Relaxed structures from a DFT study of Mg on Ga's site at the As core of the 90° Shockley partial in GaAs (F-43m)

They can include metastable forms and reference structures, such as a clean host or a free molecule. Learned potentials proposed many of the starting structures, and made any amorphous part.

The defect in the dipole's cell (As288Ga287Mg, charge -2, net moment 1 μB), relaxed in r2SCAN:
576
Lattice="19.6274 -19.6999 0.0151 21.968 19.6999 -0.0305 0 0 16.0337" pbc="T T T"
As 20.43 -16.827 0.026
Ga 22.718 -15.996 0.02
As 15.666 -13.546 0.016
As 22.622 -13.538 0.011
Ga 17.987 -12.721 0.017
As 17.964 -10.256 0.011
As 10.98 -10.242 0.026
Ga 20.284 -9.438 0.006
As 20.324 -6.977 0.004
Ga 29.52 -6.182 0.006
Ga 8.596 -6.11 0.021
Ga 15.703 -6.138 0.001
As 36.242 -3.816 0.006
As 8.505 -3.654 0.022
As 29.596 -3.727 -0.006
Ga 3.814 -2.865 0.027
Ga 18.19 -2.867 -0.004
As 18.532 -0.423 -0.004
As 38.255 -0.441 -0.013
As 35.406 2.792 -0.005
As 21.142 2.871 -0.01
Ga 30.585 3.674 0.043
Ga 37.719 3.685 -0.005
Ga 16.642 3.753 -0.006
As 16.711 6.187 -0.001
As 23.584 6.163 -0.008
As 30.586 6.152 0.038
Ga 19.006 6.991 -0.006
Ga 25.916 6.977 -0.004
Ga 32.935 6.966 0.003
As 19.025 9.436 0.002
As 25.948 9.44 -0.002
Ga 14.431 10.212 0.016
Ga 21.322 10.263 -0.004
Ga 28.272 10.271 0.009
As 21.284 12.715 -0.001
As 28.246 12.735 -0.003
Ga 16.696 13.455 -0.001
Ga 23.585 13.542 -0.004
As 23.481 15.996 -0.005
Ga 18.856 16.795 -0.003
As 3.472 -0.414 0.099
Ga 1.137 0.416 0.056
Ga 7.912 0.399 0.061
As 14.406 12.645 0.052
Ga 31.917 -2.975 0.217
Ga 13.888 0.62 0.268
As 32.502 -0.618 0.805
Ga 11.646 0.611 1.302
As 34.77 -0.644 1.808
Ga 12.179 -6.046 1.946
As 12.242 -3.564 1.853
As 28.789 -0.468 1.906
Ga 24.333 0.424 1.912
As 10.969 2.931 1.895
Ga 8.702 7.012 1.943
As 16.967 -16.825 2.023
Ga 19.27 -15.992 2.026
As 19.163 -13.537 2.018
As 26.044 -13.506 1.989
Ga 14.459 -12.755 2.021
Ga 21.468 -12.718 2.013
As 14.462 -10.267 2.012
As 21.437 -10.262 2.007
As 28.305 -10.258 1.984
Ga 30.616 -9.506 1.994
Ga 9.818 -9.382 2.034
Ga 16.795 -9.437 2.016
Ga 23.739 -9.433 2.004
As 30.61 -7.083 1.997
As 16.839 -6.967 2.019
As 23.77 -6.981 1.999
As 9.83 -6.889 2.021
Ga 19.175 -6.154 2.009
Ga 26.077 -6.17 1.99
As 5.03 -3.666 2.037
As 19.306 -3.693 2.011
As 26.172 -3.715 1.981
Ga 35.125 -3.061 2.034
Ga 21.644 -2.858 1.99
Ga 28.48 -2.925 1.984
Ga 14.685 -2.807 1.978
As 21.973 -0.41 1.974
Ga 17.5 0.412 2.026
Ga 39.279 0.42 2.007
As 4.237 2.872 2.008
As 17.716 2.869 1.999
As 24.637 2.873 1.976
Ga 34.134 3.545 2.006
Ga 20.02 3.699 1.997
Ga 27.015 3.664 1.979
Ga 6.49 3.754 1.964
Ga 13.212 3.82 1.965
As 27.089 6.141 1.994
As 34.093 6.061 1.996
As 13.271 6.238 1.996
As 20.129 6.154 1.999
Ga 15.575 6.986 2.004
Ga 22.438 6.986 1.998
Ga 29.43 6.973 2.042
As 15.581 9.419 2.018
As 22.474 9.444 2.002
As 29.457 9.455 2.019
Ga 17.873 10.237 2.011
Ga 24.789 10.272 2.002
As 17.835 12.679 2.018
As 24.764 12.733 2.003
Ga 20.117 13.522 2.005
Ga 27.08 13.574 2.007
As 20.009 15.973 2.003
Ga 22.286 16.815 1.997
As 21.971 19.272 2.008
Ga 32.903 -6.317 2.11
Ga 7.349 -2.789 2.071
As 15.211 -0.398 2.057
Ga 4.662 0.425 2.082
As 31.682 2.772 2.102
As 32.87 -3.901 2.225
As 7.044 -0.335 2.211
Ga 31.043 0.365 2.439
As 11.758 -0.359 3.633
Ga 11.194 -2.747 3.915
Ga 27.653 0.396 3.875
Ga 35.695 0.386 3.943
Ga 9.857 3.802 3.925
As 9.846 6.232 3.939
As 20.431 -16.827 4.03
Ga 22.723 -15.998 4.028
As 15.667 -13.551 4.022
As 22.613 -13.546 4.018
Ga 17.988 -12.726 4.02
Ga 24.904 -12.723 4.008
As 10.98 -10.263 4.029
As 17.966 -10.264 4.016
As 24.862 -10.277 4.005
Ga 27.158 -9.478 3.993
Ga 13.302 -9.39 4.008
Ga 20.284 -9.445 4.011
As 20.325 -6.986 4.007
As 27.157 -7.046 3.996
As 13.323 -6.898 3.985
Ga 29.469 -6.332 3.999
Ga 22.639 -6.155 4
Ga 15.679 -6.11 4.021
Ga 8.675 -5.997 4.033
As 29.457 -3.919 3.979
As 22.758 -3.7 3.992
As 15.778 -3.643 4.028
As 8.704 -3.49 4.037
Ga 3.786 -2.873 4.028
Ga 25.075 -2.876 3.98
Ga 18.161 -2.849 4.012
As 3.449 -0.419 4.03
As 25.345 -0.423 3.956
As 38.087 -0.436 3.953
Ga 1.127 0.417 4.018
Ga 14.056 0.397 4.045
Ga 20.87 0.419 4.01
As 28.149 2.826 4.009
As 35.404 2.839 4.003
As 14.285 2.87 3.954
As 21.155 2.87 3.995
As 7.574 2.998 3.993
Ga 16.58 3.684 3.997
Ga 23.489 3.7 3.986
Ga 37.736 3.685 3.991
As 16.681 6.138 4.007
As 23.597 6.163 3.995
Ga 32.94 6.938 4.009
Ga 12.137 7.017 3.998
Ga 18.982 6.961 4.004
Ga 25.929 6.987 3.995
As 12.129 9.441 4.003
As 19.011 9.412 4.011
As 25.971 9.459 4.001
Ga 14.442 10.188 4.036
Ga 21.309 10.251 4.007
Ga 28.3 10.314 4.014
As 21.273 12.705 4.009
As 28.307 12.796 4.006
Ga 16.69 13.477 4.033
Ga 23.572 13.533 4.004
As 23.46 15.987 4.001
Ga 18.85 16.812 4.003
As 36.238 -3.779 4.066
As 18.521 -0.406 4.069
Ga 30.574 3.617 4.105
As 30.59 6.108 4.061
As 14.426 12.609 4.078
Ga 31.675 -3.051 4.21
Ga 8.079 0.611 4.294
As 31.127 -0.647 4.716
Ga 10.315 0.603 5.329
As 28.838 -0.635 5.743
As 10.942 2.926 5.906
As 16.948 -16.831 6.033
Ga 19.258 -16.005 6.032
As 19.152 -13.546 6.029
As 26.041 -13.505 6.026
Ga 14.499 -12.711 6.028
Ga 21.459 -12.729 6.024
As 21.425 -10.272 6.018
As 28.306 -10.263 5.997
As 14.48 -10.239 6.01
Ga 30.609 -9.483 6.022
Ga 9.819 -9.395 6.034
Ga 16.81 -9.428 6.018
Ga 23.727 -9.448 6.008
As 30.599 -7.059 6.029
As 16.852 -6.967 6.01
As 23.75 -6.999 6.007
As 9.829 -6.901 6.033
Ga 19.185 -6.155 6.01
Ga 26.055 -6.207 6.002
Ga 12.176 -6.052 6.01
As 26.116 -3.762 5.995
As 5.003 -3.693 6.022
As 19.315 -3.699 6.003
As 12.231 -3.564 6.007
Ga 28.418 -3.04 5.969
Ga 21.651 -2.867 6
Ga 35.059 -2.925 6.041
Ga 7.309 -2.808 6.019
As 34.751 -0.466 5.993
As 21.979 -0.42 6.004
Ga 24.297 0.434 5.979
Ga 39.239 0.409 5.97
As 4.23 2.877 6.021
As 17.695 2.864 6.007
As 24.62 2.88 5.997
Ga 13.233 3.716 5.968
Ga 20.014 3.684 5.997
Ga 26.982 3.694 5.989
Ga 34.23 3.671 6.047
Ga 6.494 3.755 6.022
As 20.124 6.142 6.005
As 34.148 6.143 6.017
As 13.258 6.163 5.987
As 27.078 6.159 6.006
Ga 8.706 7.001 5.96
Ga 15.557 6.958 6.015
Ga 22.435 6.974 5.999
Ga 29.425 6.974 6.043
As 15.577 9.397 6.038
As 22.47 9.432 6.006
As 29.455 9.455 6.021
Ga 17.869 10.225 6.017
Ga 24.785 10.258 6.004
As 17.837 12.669 6.028
As 24.754 12.717 6.003
Ga 20.115 13.531 6.012
Ga 27.066 13.556 6.001
As 20.008 15.986 6.01
Ga 22.287 16.826 6.005
As 21.976 19.284 5.988
Ga 32.896 -6.288 6.083
Ga 14.641 -2.78 6.056
As 6.758 -0.398 6.097
Ga 4.478 0.414 6.063
Ga 17.324 0.419 6.066
As 31.893 2.831 6.12
As 32.851 -3.864 6.153
As 14.931 -0.33 6.196
Ga 32.466 0.429 6.422
As 10.204 -0.385 7.637
Ga 10.817 -2.772 7.914
As 25.485 -0.423 7.919
Ga 27.878 0.411 7.868
Ga 9.872 3.773 7.926
As 20.424 -16.829 8.039
Ga 22.713 -16.001 8.035
As 15.67 -13.542 8.037
As 22.616 -13.544 8.028
Ga 17.988 -12.719 8.036
Ga 24.898 -12.686 8.017
As 10.98 -10.257 8.043
As 17.963 -10.255 8.028
As 24.869 -10.245 8.014
Ga 13.312 -9.42 8.02
Ga 20.282 -9.439 8.024
Ga 27.173 -9.448 8.001
As 20.32 -6.979 8.021
As 27.184 -7.008 8.009
As 13.354 -6.944 7.993
Ga 22.638 -6.155 8.014
Ga 29.486 -6.223 8.028
Ga 8.597 -6.111 8.036
Ga 15.702 -6.141 8.018
As 29.522 -3.784 8.012
As 36.209 -3.767 8.034
As 8.507 -3.655 8.038
As 15.832 -3.684 8.011
As 22.759 -3.696 8.009
Ga 3.814 -2.862 8.039
Ga 18.192 -2.87 8.013
Ga 25.08 -2.866 7.999
As 18.533 -0.425 8.011
As 38.201 -0.436 8
Ga 35.865 0.344 8.022
Ga 1.121 0.414 8.048
Ga 20.854 0.419 7.992
As 35.429 2.808 8.039
As 7.628 2.88 8.002
As 21.141 2.868 8.005
As 28.184 2.853 7.967
As 14.36 3.001 8.005
Ga 23.474 3.704 8
Ga 37.734 3.692 8.023
Ga 16.643 3.751 8.013
As 30.597 6.106 8.04
As 9.84 6.206 7.96
As 16.712 6.185 8.021
As 23.583 6.161 8.008
Ga 32.94 6.945 8.028
Ga 12.139 6.983 7.989
Ga 19.007 6.988 8.011
Ga 25.914 6.977 8.011
As 12.134 9.412 7.998
As 19.027 9.432 8.018
As 25.948 9.44 8.012
Ga 14.43 10.214 8.038
Ga 21.323 10.264 8.011
Ga 28.271 10.275 8.021
As 21.285 12.716 8.012
As 28.246 12.737 8.011
Ga 16.677 13.492 8.019
Ga 23.585 13.544 8.009
As 23.481 15.998 8.004
Ga 18.836 16.806 8.012
As 3.461 -0.413 8.102
Ga 7.914 0.4 8.077
Ga 30.598 3.611 8.091
As 14.4 12.649 8.08
Ga 31.81 -3.004 8.183
Ga 13.889 0.62 8.285
As 32.291 -0.655 8.587
Ga 11.646 0.611 9.32
As 12.243 -3.564 9.87
As 28.728 -0.475 9.935
Ga 24.324 0.423 9.939
As 10.97 2.932 9.912
As 16.968 -16.827 10.048
Ga 19.268 -15.995 10.045
As 19.163 -13.539 10.036
As 26.044 -13.506 10.006
Ga 14.459 -12.757 10.045
Ga 21.467 -12.72 10.03
As 14.462 -10.268 10.032
As 21.434 -10.264 10.025
As 28.307 -10.257 10.001
Ga 30.618 -9.5 10.013
Ga 9.818 -9.383 10.047
Ga 16.795 -9.438 10.035
Ga 23.735 -9.437 10.022
As 30.611 -7.078 10.016
As 16.839 -6.967 10.037
As 23.763 -6.986 10.018
As 9.83 -6.89 10.035
Ga 19.175 -6.154 10.027
Ga 26.068 -6.177 10.012
Ga 12.18 -6.046 9.962
As 19.306 -3.694 10.03
As 26.157 -3.724 10.005
Ga 21.644 -2.86 10.013
Ga 28.461 -2.932 10.015
Ga 14.686 -2.808 9.995
As 34.695 -0.524 9.963
As 21.967 -0.412 9.994
Ga 17.502 0.41 10.043
Ga 39.295 0.417 10.004
As 4.235 2.872 10.023
As 17.718 2.867 10.016
As 24.634 2.872 9.992
Ga 20.021 3.696 10.014
Ga 27.01 3.668 10
Ga 6.489 3.754 9.981
Ga 13.212 3.822 9.983
As 27.088 6.143 10.005
As 34.096 6.051 10.026
As 13.27 6.24 10.015
As 20.13 6.151 10.015
Ga 8.702 7.013 9.96
Ga 15.574 6.99 10.024
Ga 22.439 6.986 10.014
Ga 29.431 6.972 10.037
As 15.58 9.424 10.039
As 22.475 9.444 10.017
As 29.458 9.455 10.021
Ga 17.872 10.242 10.02
Ga 24.789 10.273 10.016
As 17.834 12.684 10.019
As 24.763 12.734 10.016
Ga 20.117 13.526 10.016
Ga 27.079 13.576 10.021
As 20.011 15.974 10.008
Ga 22.287 16.814 10.004
As 21.983 19.271 10.007
Ga 32.891 -6.259 10.12
As 5.028 -3.664 10.05
Ga 35.107 -2.924 10.052
Ga 7.348 -2.788 10.085
As 15.212 -0.398 10.074
Ga 4.656 0.425 10.09
As 31.692 2.743 10.135
Ga 34.149 3.527 10.055
As 32.86 -3.838 10.204
As 7.039 -0.335 10.223
Ga 31.001 0.333 10.376
As 11.757 -0.359 11.649
Ga 11.193 -2.747 11.931
Ga 27.639 0.406 11.909
Ga 9.857 3.804 11.942
As 20.431 -16.828 12.048
Ga 22.722 -15.999 12.046
As 15.673 -13.549 12.043
As 22.614 -13.547 12.035
Ga 17.991 -12.723 12.038
Ga 24.905 -12.723 12.025
As 10.98 -10.253 12.044
As 17.969 -10.261 12.034
As 24.863 -10.277 12.023
Ga 27.159 -9.477 12.01
Ga 13.303 -9.385 12.025
Ga 20.286 -9.443 12.029
As 20.326 -6.985 12.026
As 27.158 -7.046 12.014
As 13.324 -6.894 12.002
Ga 29.468 -6.325 12.016
Ga 22.64 -6.154 12.021
Ga 15.68 -6.108 12.038
Ga 8.675 -5.996 12.047
As 29.473 -3.92 11.996
As 36.254 -3.781 12.034
As 22.761 -3.699 12.015
As 15.779 -3.641 12.046
Ga 3.785 -2.875 12.043
Ga 25.078 -2.875 12.009
Ga 18.161 -2.849 12.031
As 3.454 -0.42 12.042
As 25.337 -0.421 11.983
As 38.213 -0.434 11.997
Ga 1.134 0.417 12.026
Ga 20.871 0.419 12.032
Ga 35.852 0.361 11.964
As 28.146 2.837 12.021
As 14.286 2.871 11.97
As 21.155 2.87 12.013
As 7.573 3 12.01
Ga 16.581 3.685 12.013
Ga 23.489 3.701 12.003
Ga 37.726 3.686 12.019
As 16.682 6.139 12.023
As 9.847 6.235 11.957
As 23.598 6.164 12.011
Ga 32.937 6.95 12.025
Ga 12.137 7.023 12.016
Ga 18.983 6.962 12.018
Ga 25.931 6.989 12.01
As 12.131 9.447 12.021
As 19.012 9.412 12.02
As 25.971 9.461 12.015
Ga 14.437 10.216 12.049
Ga 21.31 10.251 12.021
Ga 28.301 10.312 12.024
As 21.273 12.705 12.021
As 28.306 12.795 12.019
Ga 16.695 13.486 12.028
Ga 23.573 13.534 12.018
As 23.459 15.987 12.013
Ga 18.868 16.813 12.015
As 8.702 -3.488 12.052
As 18.522 -0.406 12.088
Ga 14.056 0.397 12.061
As 35.413 2.818 12.056
Ga 30.567 3.662 12.11
As 30.58 6.139 12.055
As 14.419 12.643 12.086
Ga 31.68 -3.003 12.199
Ga 8.074 0.611 12.31
As 31.216 -0.618 12.669
Ga 10.312 0.602 13.344
As 28.903 -0.618 13.722
As 10.941 2.925 13.922
As 19.157 -13.543 14.046
As 26.043 -13.502 14.043
Ga 14.5 -12.7 14.041
Ga 21.463 -12.725 14.041
As 21.43 -10.268 14.036
As 28.311 -10.256 14.014
As 14.484 -10.23 14.027
Ga 30.613 -9.471 14.04
Ga 9.818 -9.387 14.049
Ga 16.813 -9.423 14.035
Ga 23.732 -9.442 14.025
As 16.854 -6.963 14.028
As 23.76 -6.992 14.026
As 30.611 -7.044 14.043
As 9.828 -6.895 14.049
Ga 19.187 -6.152 14.029
Ga 26.067 -6.195 14.02
Ga 12.175 -6.049 14.026
As 26.147 -3.75 14.016
As 5.001 -3.694 14.039
As 19.316 -3.697 14.022
As 12.23 -3.561 14.023
Ga 28.453 -3.009 13.98
Ga 35.135 -2.954 14.033
Ga 21.652 -2.865 14.02
Ga 7.307 -2.808 14.036
As 34.861 -0.548 13.951
As 21.982 -0.418 14.028
Ga 24.301 0.436 14.007
Ga 39.319 0.411 14.002
As 4.23 2.877 14.038
As 17.696 2.865 14.023
As 24.619 2.883 14.015
Ga 13.232 3.716 13.984
Ga 20.015 3.687 14.015
Ga 26.981 3.699 14.001
Ga 34.172 3.696 14.046
Ga 6.495 3.757 14.039
As 20.125 6.146 14.021
As 13.258 6.164 14.003
As 27.078 6.165 14.022
As 34.15 6.166 14.033
Ga 8.708 7.006 13.978
Ga 15.555 6.964 14.027
Ga 22.437 6.975 14.016
As 15.575 9.404 14.046
As 22.471 9.434 14.022
As 29.454 9.464 14.036
Ga 17.871 10.223 14.026
Ga 24.786 10.259 14.021
As 17.842 12.664 14.027
As 24.752 12.718 14.02
Ga 20.12 13.525 14.028
Ga 27.066 13.553 14.017
As 20.018 15.977 14.025
Ga 22.296 16.821 14.024
As 22.031 19.283 14.023
As 16.956 -16.835 14.055
Ga 19.26 -16.002 14.053
Ga 32.901 -6.243 14.1
Ga 14.641 -2.779 14.072
As 6.755 -0.398 14.115
Ga 4.474 0.414 14.082
Ga 17.324 0.42 14.084
As 31.815 2.925 14.107
Ga 29.423 6.986 14.053
As 32.882 -3.816 14.159
As 14.931 -0.329 14.212
Mg 32.594 0.517 14.494
As 10.202 -0.385 15.654
Ga 10.816 -2.772 15.931
As 25.516 -0.416 15.937
Ga 35.934 0.333 15.91
Ga 27.928 0.414 15.853
Ga 9.871 3.772 15.942
Ga 24.904 -12.677 16.034
As 24.881 -10.233 16.031
Ga 13.313 -9.412 16.035
Ga 27.186 -9.429 16.017
As 27.212 -6.982 16.025
As 13.355 -6.938 16.01
Ga 22.642 -6.152 16.03
As 15.831 -3.682 16.028
As 22.769 -3.692 16.025
Ga 25.092 -2.857 16.009
Ga 20.852 0.422 16.011
As 7.628 2.88 16.019
As 28.188 2.864 15.98
As 14.36 3.001 16.021
Ga 23.475 3.707 16.017
As 9.841 6.206 15.976
Ga 12.139 6.983 16.005
As 12.134 9.411 16.013
